Relaxed structures from a DFT study of trisilylamine adsorbed on Si0.5Ge0.5(100)-(2×1), with one Cl on each dimer atom

They can include metastable forms and reference structures, such as a clean host or a free molecule. Learned potentials proposed many of the starting structures, and made any amorphous part.

A slab (Cl8Ge28H25NSi31), relaxed in r2SCAN+rVV10 with the first 32 atoms held:
93
Lattice="11.0667 0 0 0 11.0667 0 0 0 32" pbc="T T F"
H 3.596 0.844 5.008
H 9.13 0.837 5.006
H 4.705 1.918 5.013
H 10.255 1.961 5.027
H 0.814 3.579 5.035
H 6.37 3.603 5.013
H 1.926 4.693 5.019
H 7.489 4.716 5.039
H 9.122 6.337 5.039
H 3.593 6.367 5
H 4.722 7.495 5.027
H 10.248 7.492 5.04
H 0.82 9.111 5.042
H 6.348 9.117 5.04
H 1.931 10.231 5.012
H 7.464 10.232 5.009
Ge 2.767 0 5.954
Ge 8.3 0 5.954
Si 0 2.767 5.954
Ge 5.533 2.767 5.954
Ge 2.767 5.533 5.954
Si 8.3 5.533 5.954
Si 0 8.3 5.954
Si 5.533 8.3 5.954
Si 1.383 1.383 7.337
Ge 6.917 1.383 7.337
Si 4.15 4.15 7.337
Ge 9.683 4.15 7.337
Si 1.383 6.917 7.337
Si 6.917 6.917 7.337
Ge 4.15 9.683 7.337
Ge 9.683 9.683 7.337
Si 2.727 2.804 8.668
Si 0.051 5.512 8.695
Ge 5.537 5.531 8.718
Ge 2.754 8.277 8.734
Si 8.257 8.305 8.68
Si 5.545 11.051 8.711
Ge 11.065 0.044 8.756
Ge 8.328 2.744 8.781
Ge 4.115 1.387 9.993
Ge 9.664 6.901 9.975
Si 1.37 4.125 10.122
Si 6.933 4.162 10.067
Si 1.398 9.698 10.052
Si 9.711 1.401 10.216
Ge 4.163 6.919 10.211
Ge 6.904 9.668 10.157
Ge 5.532 2.777 11.388
Si 8.287 5.547 11.359
Ge 11.053 8.32 11.359
Si 2.764 11.051 11.366
Si 0.035 2.765 11.561
Ge 2.734 5.486 11.599
Si 5.537 8.307 11.627
Ge 8.332 11.064 11.619
Si 1.432 1.288 12.813
Ge 9.654 4.236 12.845
Si 6.979 6.846 12.832
Si 4.098 9.768 12.838
Ge 6.828 1.416 12.946
Ge 1.293 6.962 12.912
Si 9.771 9.627 12.888
Ge 4.218 4.099 12.968
Si 5.009 0.429 14.143
Ge 3.25 2.17 14.124
Ge 7.779 3.329 14.134
Si 6.053 5.112 14.132
Si 10.549 6.036 14.143
Ge 8.816 7.78 14.085
Ge 2.245 8.876 14.087
Si 0.478 10.601 14.075
Cl 11.037 0.021 15.998
Cl 5.581 5.817 15.999
Cl 5.512 10.857 16.019
Cl 2.486 2.663 16.093
Cl 8.486 2.814 16.111
Cl 11.007 5.562 16.077
Cl 8.293 8.317 16.114
Cl 2.731 8.391 16.138
H 5.45 2.829 16.653
Si 5.188 2.972 18.113
H 8.202 5.341 18.242
H 4.242 4.091 18.321
H 7.349 0.789 18.603
H 4.604 1.696 18.595
N 6.645 3.294 18.993
H 9.084 2.338 19.282
Si 7.235 4.9 19.281
H 6.091 5.843 19.3
Si 7.658 1.961 19.459
H 7.931 4.92 20.593
H 7.446 1.588 20.88

A slab (Cl8Ge28H25NSi31), relaxed in r2SCAN+rVV10 with the first 32 atoms held:
93
Lattice="11.0667 0 0 0 11.0667 0 0 0 32" pbc="T T F"
H 3.596 0.844 5.008
H 9.13 0.837 5.006
H 4.705 1.918 5.013
H 10.255 1.961 5.027
H 0.814 3.579 5.035
H 6.37 3.603 5.013
H 1.926 4.693 5.019
H 7.489 4.716 5.039
H 9.122 6.337 5.039
H 3.593 6.367 5
H 4.722 7.495 5.027
H 10.248 7.492 5.04
H 0.82 9.111 5.042
H 6.348 9.117 5.04
H 1.931 10.231 5.012
H 7.464 10.232 5.009
Ge 2.767 0 5.954
Ge 8.3 0 5.954
Si 0 2.767 5.954
Ge 5.533 2.767 5.954
Ge 2.767 5.533 5.954
Si 8.3 5.533 5.954
Si 0 8.3 5.954
Si 5.533 8.3 5.954
Si 1.383 1.383 7.337
Ge 6.917 1.383 7.337
Si 4.15 4.15 7.337
Ge 9.683 4.15 7.337
Si 1.383 6.917 7.337
Si 6.917 6.917 7.337
Ge 4.15 9.683 7.337
Ge 9.683 9.683 7.337
Si 2.727 2.804 8.668
Si 0.05 5.512 8.697
Ge 5.537 5.531 8.718
Ge 2.755 8.276 8.734
Si 8.258 8.304 8.68
Si 5.546 11.05 8.712
Ge 11.065 0.045 8.755
Ge 8.328 2.744 8.781
Ge 4.117 1.387 9.993
Ge 9.662 6.9 9.979
Si 1.397 9.697 10.048
Si 1.37 4.125 10.123
Si 6.934 4.163 10.067
Si 9.711 1.401 10.216
Ge 4.164 6.919 10.21
Ge 6.905 9.667 10.157
Ge 5.535 2.779 11.388
Si 8.286 5.546 11.365
Ge 11.053 8.321 11.359
Si 2.763 11.049 11.361
Si 0.034 2.765 11.562
Ge 2.735 5.486 11.599
Si 5.539 8.305 11.627
Ge 8.333 11.065 11.619
Si 1.433 1.287 12.81
Si 6.977 6.845 12.839
Si 4.098 9.769 12.832
Ge 6.832 1.42 12.946
Ge 9.655 4.234 12.85
Ge 1.295 6.964 12.91
Si 9.774 9.628 12.889
Ge 4.221 4.101 12.967
Si 5.009 0.431 14.131
Ge 3.251 2.171 14.116
Ge 7.783 3.327 14.145
Si 6.053 5.108 14.142
Si 10.551 6.039 14.143
Ge 8.818 7.782 14.085
Ge 2.249 8.876 14.086
Si 0.482 10.601 14.076
Cl 11.05 0.018 16.002
Cl 5.581 5.795 16.016
Cl 5.514 10.847 16.004
Cl 2.481 2.671 16.08
Cl 8.48 2.815 16.126
Cl 11.018 5.567 16.076
Cl 8.293 8.325 16.113
Cl 2.74 8.388 16.134
H 5.462 2.834 16.661
Si 5.308 3.028 18.13
H 2.901 0.025 18.159
H 4.202 3.984 18.37
H 7.481 0.841 18.578
H 6.583 3.583 18.648
N 4.971 1.537 18.942
Si 3.361 0.95 19.226
H 5.918 10.158 19.176
H 2.426 2.097 19.309
Si 6.294 0.51 19.406
H 3.36 0.204 20.511
H 6.641 0.677 20.839

A slab (Cl8Ge28H25NSi31), relaxed in r2SCAN+rVV10 with the first 32 atoms held:
93
Lattice="11.0667 0 0 0 11.0667 0 0 0 32" pbc="T T F"
H 3.596 0.844 5.008
H 9.13 0.837 5.006
H 4.705 1.918 5.013
H 10.255 1.961 5.027
H 0.814 3.579 5.035
H 6.37 3.603 5.013
H 1.926 4.693 5.019
H 7.489 4.716 5.039
H 9.122 6.337 5.039
H 3.593 6.367 5
H 4.722 7.495 5.027
H 10.248 7.492 5.04
H 0.82 9.111 5.042
H 6.348 9.117 5.04
H 1.931 10.231 5.012
H 7.464 10.232 5.009
Ge 2.767 0 5.954
Ge 8.3 0 5.954
Si 0 2.767 5.954
Ge 5.533 2.767 5.954
Ge 2.767 5.533 5.954
Si 8.3 5.533 5.954
Si 0 8.3 5.954
Si 5.533 8.3 5.954
Si 1.383 1.383 7.337
Ge 6.917 1.383 7.337
Si 4.15 4.15 7.337
Ge 9.683 4.15 7.337
Si 1.383 6.917 7.337
Si 6.917 6.917 7.337
Ge 4.15 9.683 7.337
Ge 9.683 9.683 7.337
Si 2.725 2.805 8.668
Si 0.047 5.514 8.696
Ge 5.537 5.533 8.718
Ge 2.753 8.28 8.735
Si 8.258 8.301 8.682
Si 5.546 11.048 8.709
Ge 0.001 0.043 8.757
Ge 8.33 2.744 8.78
Ge 4.115 1.383 9.986
Ge 9.659 6.896 9.986
Si 1.366 4.128 10.12
Si 6.936 4.164 10.063
Si 1.401 9.701 10.059
Si 9.714 1.401 10.215
Ge 4.163 6.922 10.21
Ge 6.902 9.665 10.156
Ge 5.536 2.774 11.37
Si 8.28 5.541 11.376
Ge 11.054 8.319 11.362
Si 2.772 11.056 11.373
Si 0.034 2.768 11.562
Ge 2.728 5.492 11.591
Si 5.537 8.307 11.631
Ge 8.335 11.061 11.611
Si 1.437 1.299 12.815
Si 6.969 6.847 12.849
Si 4.102 9.768 12.85
Ge 6.833 1.415 12.928
Ge 4.216 4.098 12.937
Ge 9.654 4.229 12.863
Ge 1.294 6.965 12.918
Si 9.769 9.625 12.887
Si 5.015 0.445 14.131
Ge 3.268 2.179 14.115
Ge 7.76 3.326 14.132
Si 6.037 5.095 14.124
Si 10.55 6.036 14.148
Ge 8.815 7.78 14.09
Ge 2.241 8.885 14.093
Si 0.474 10.614 14.062
Cl 11.022 0.107 15.964
Cl 5.554 5.628 16.04
Cl 2.707 2.665 16.147
Cl 11.012 5.536 16.075
Cl 8.277 8.324 16.113
Cl 2.732 8.409 16.146
Cl 5.504 10.999 16.051
Cl 8.264 2.852 16.181
H 8.459 10.881 17.903
H 10.93 3.009 18.019
H 1.81 10.508 18.595
H 10.874 9.159 18.878
Si 8.892 0.456 19.169
N 10.615 0.662 19.227
H 8.277 1.805 19.267
Si 0.215 2.263 19.254
H 1.691 2.141 19.352
Si 0.568 10.331 19.383
H 8.423 10.682 20.299
H 10.779 3.038 20.416
H 0.941 10.078 20.799

A slab (Cl8Ge28H25NSi31), relaxed in r2SCAN+rVV10 with the first 32 atoms held:
93
Lattice="11.0667 0 0 0 11.0667 0 0 0 32" pbc="T T F"
H 3.596 0.844 5.008
H 9.13 0.837 5.006
H 4.705 1.918 5.013
H 10.255 1.961 5.027
H 0.814 3.579 5.035
H 6.37 3.603 5.013
H 1.926 4.693 5.019
H 7.489 4.716 5.039
H 9.122 6.337 5.039
H 3.593 6.367 5
H 4.722 7.495 5.027
H 10.248 7.492 5.04
H 0.82 9.111 5.042
H 6.348 9.117 5.04
H 1.931 10.231 5.012
H 7.464 10.232 5.009
Ge 2.767 0 5.954
Ge 8.3 0 5.954
Si 0 2.767 5.954
Ge 5.533 2.767 5.954
Ge 2.767 5.533 5.954
Si 8.3 5.533 5.954
Si 0 8.3 5.954
Si 5.533 8.3 5.954
Si 1.383 1.383 7.337
Ge 6.917 1.383 7.337
Si 4.15 4.15 7.337
Ge 9.683 4.15 7.337
Si 1.383 6.917 7.337
Si 6.917 6.917 7.337
Ge 4.15 9.683 7.337
Ge 9.683 9.683 7.337
Si 2.726 2.804 8.667
Si 0.049 5.512 8.696
Ge 5.535 5.535 8.717
Ge 2.753 8.279 8.736
Si 8.258 8.301 8.681
Si 5.544 11.049 8.709
Ge 0.001 0.042 8.757
Ge 8.332 2.743 8.78
Ge 4.114 1.384 9.989
Ge 9.663 6.897 9.982
Si 1.37 4.126 10.121
Si 6.935 4.165 10.057
Si 1.401 9.7 10.059
Si 9.716 1.4 10.217
Ge 4.161 6.921 10.214
Ge 6.901 9.663 10.153
Ge 5.534 2.782 11.366
Si 8.28 5.543 11.364
Ge 11.056 8.316 11.363
Si 2.767 11.056 11.376
Si 0.044 2.762 11.564
Ge 2.733 5.484 11.6
Si 5.533 8.312 11.632
Ge 8.33 11.06 11.607
Si 1.456 1.306 12.832
Ge 9.656 4.227 12.844
Si 6.967 6.846 12.838
Ge 6.821 1.412 12.917
Ge 1.295 6.96 12.924
Si 9.769 9.628 12.881
Si 4.1 9.777 12.853
Ge 4.212 4.078 12.95
Si 4.99 0.474 14.131
Ge 7.772 3.313 14.11
Si 6.053 5.082 14.109
Si 10.534 6.036 14.136
Ge 8.807 7.784 14.079
Ge 2.243 8.881 14.093
Si 0.476 10.61 14.059
Ge 3.248 2.194 14.165
H 2.841 2.565 15.592
Cl 11.009 0.058 15.975
Cl 5.648 5.614 16.048
Cl 5.527 11.011 16.042
Cl 10.95 5.527 16.075
Cl 8.263 8.325 16.102
Cl 2.746 8.411 16.149
Cl 8.302 2.828 16.151
H 2.75 5.015 16.911
H 2.725 0.678 17.5
H 1.066 2.489 17.509
Si 2.167 1.825 18.244
H 6.004 3.106 18.324
Si 2.942 4.692 18.345
N 3.365 3.014 18.548
H 4.058 5.505 18.887
H 1.685 5.008 19.066
H 4.983 1.088 19.211
Si 4.925 2.569 19.186
Cl 1.371 1.054 19.977
H 5.106 3.096 20.56

A slab (Cl8Ge28H25NSi31), relaxed in r2SCAN+rVV10 with the first 32 atoms held:
93
Lattice="11.0667 0 0 0 11.0667 0 0 0 32" pbc="T T F"
H 3.596 0.844 5.008
H 9.13 0.837 5.006
H 4.705 1.918 5.013
H 10.255 1.961 5.027
H 0.814 3.579 5.035
H 6.37 3.603 5.013
H 1.926 4.693 5.019
H 7.489 4.716 5.039
H 9.122 6.337 5.039
H 3.593 6.367 5
H 4.722 7.495 5.027
H 10.248 7.492 5.04
H 0.82 9.111 5.042
H 6.348 9.117 5.04
H 1.931 10.231 5.012
H 7.464 10.232 5.009
Ge 2.767 0 5.954
Ge 8.3 0 5.954
Si 0 2.767 5.954
Ge 5.533 2.767 5.954
Ge 2.767 5.533 5.954
Si 8.3 5.533 5.954
Si 0 8.3 5.954
Si 5.533 8.3 5.954
Si 1.383 1.383 7.337
Ge 6.917 1.383 7.337
Si 4.15 4.15 7.337
Ge 9.683 4.15 7.337
Si 1.383 6.917 7.337
Si 6.917 6.917 7.337
Ge 4.15 9.683 7.337
Ge 9.683 9.683 7.337
Si 2.724 2.805 8.668
Si 0.049 5.513 8.694
Ge 5.535 5.532 8.716
Ge 2.753 8.279 8.737
Si 8.259 8.301 8.681
Si 5.545 11.05 8.71
Ge 0.002 0.044 8.757
Ge 8.33 2.741 8.781
Ge 4.112 1.386 9.989
Ge 9.666 6.897 9.98
Si 1.366 4.126 10.121
Si 6.935 4.163 10.06
Si 1.398 9.7 10.058
Si 9.715 1.399 10.22
Ge 4.161 6.918 10.213
Ge 6.903 9.667 10.152
Ge 5.53 2.783 11.373
Si 8.285 5.541 11.361
Ge 11.05 8.324 11.363
Si 2.766 11.055 11.373
Si 0.034 2.771 11.568
Ge 2.721 5.492 11.599
Si 5.542 8.304 11.624
Ge 8.341 11.052 11.614
Si 1.429 1.293 12.824
Si 6.998 6.858 12.831
Si 4.102 9.762 12.838
Ge 6.835 1.415 12.916
Ge 9.652 4.24 12.859
Ge 1.28 6.966 12.922
Si 9.755 9.598 12.902
Ge 4.21 4.101 12.953
Si 5.024 0.435 14.115
Ge 3.271 2.164 14.115
Ge 7.758 3.328 14.119
Si 6.054 5.111 14.096
Si 10.514 6.065 14.149
Ge 8.78 7.795 14.146
Ge 2.243 8.883 14.087
Si 0.464 10.6 14.066
H 8.356 8.161 15.569
Cl 11.012 0.037 15.988
Cl 5.652 5.733 16.012
Cl 5.537 10.967 16.027
Cl 11.012 5.521 16.068
Cl 2.759 8.431 16.14
Cl 2.703 2.609 16.155
Cl 8.248 2.86 16.178
H 2.904 5.457 17.355
H 5.03 3.232 18.231
Cl 5.697 8.354 18.541
Si 2.973 5.482 18.833
H 6.998 4.514 18.868
Si 5.625 4.118 19.26
H 2.281 6.694 19.336
H 2.309 4.262 19.357
N 4.621 5.54 19.399
Si 5.279 6.988 20.033
H 5.688 3.386 20.55
H 6.558 6.674 20.706
H 4.327 7.66 20.937

A slab (Cl8Ge28H25NSi31), relaxed in r2SCAN+rVV10 with the first 32 atoms held:
93
Lattice="11.0667 0 0 0 11.0667 0 0 0 32" pbc="T T F"
H 3.596 0.844 5.008
H 9.13 0.837 5.006
H 4.705 1.918 5.013
H 10.255 1.961 5.027
H 0.814 3.579 5.035
H 6.37 3.603 5.013
H 1.926 4.693 5.019
H 7.489 4.716 5.039
H 9.122 6.337 5.039
H 3.593 6.367 5
H 4.722 7.495 5.027
H 10.248 7.492 5.04
H 0.82 9.111 5.042
H 6.348 9.117 5.04
H 1.931 10.231 5.012
H 7.464 10.232 5.009
Ge 2.767 0 5.954
Ge 8.3 0 5.954
Si 0 2.767 5.954
Ge 5.533 2.767 5.954
Ge 2.767 5.533 5.954
Si 8.3 5.533 5.954
Si 0 8.3 5.954
Si 5.533 8.3 5.954
Si 1.383 1.383 7.337
Ge 6.917 1.383 7.337
Si 4.15 4.15 7.337
Ge 9.683 4.15 7.337
Si 1.383 6.917 7.337
Si 6.917 6.917 7.337
Ge 4.15 9.683 7.337
Ge 9.683 9.683 7.337
Si 2.724 2.805 8.666
Si 0.044 5.515 8.697
Ge 5.535 5.535 8.717
Ge 2.755 8.281 8.736
Si 8.26 8.3 8.682
Si 5.548 11.044 8.709
Ge 0.001 0.045 8.757
Ge 8.33 2.743 8.781
Ge 4.112 1.379 9.981
Ge 9.659 6.898 9.992
Si 1.364 4.127 10.116
Si 6.938 4.168 10.06
Si 1.4 9.702 10.058
Si 9.711 1.398 10.218
Ge 4.167 6.928 10.212
Ge 6.906 9.662 10.158
Ge 5.537 2.771 11.354
Si 8.273 5.546 11.381
Ge 11.055 8.326 11.365
Si 2.768 11.057 11.373
Si 0.029 2.771 11.562
Ge 2.722 5.499 11.582
Si 5.547 8.304 11.64
Ge 8.344 11.048 11.618
Si 1.423 1.296 12.817
Si 4.107 9.771 12.846
Ge 6.835 1.414 12.915
Ge 4.218 4.103 12.908
Ge 9.656 4.24 12.859
Si 6.992 6.861 12.876
Ge 1.288 6.964 12.918
Si 9.764 9.6 12.908
Si 4.996 0.476 14.107
Ge 3.252 2.202 14.089
Ge 7.767 3.321 14.115
Si 6.039 5.08 14.103
Ge 2.255 8.877 14.087
Si 0.478 10.599 14.07
Si 10.531 6.058 14.152
Ge 8.805 7.793 14.157
H 8.423 8.169 15.586
Cl 11.063 0.042 16
Cl 5.512 5.506 16.041
Cl 5.434 0.046 16.065
Cl 2.705 2.693 16.124
Cl 11.039 5.521 16.065
Cl 2.79 8.399 16.136
Cl 8.268 2.838 16.165
H 6.35 8.391 16.658
H 8.393 10.364 17.389
Si 6.381 8.162 18.114
Cl 8.068 7.018 18.44
H 5.199 7.403 18.574
H 7.291 1.055 18.66
Si 7.794 10.728 18.697
N 6.465 9.636 18.983
H 4.027 10.567 19.539
H 8.829 10.62 19.754
Si 5.266 10.053 20.175
H 5.842 0.048 21.035
H 4.929 8.866 20.994
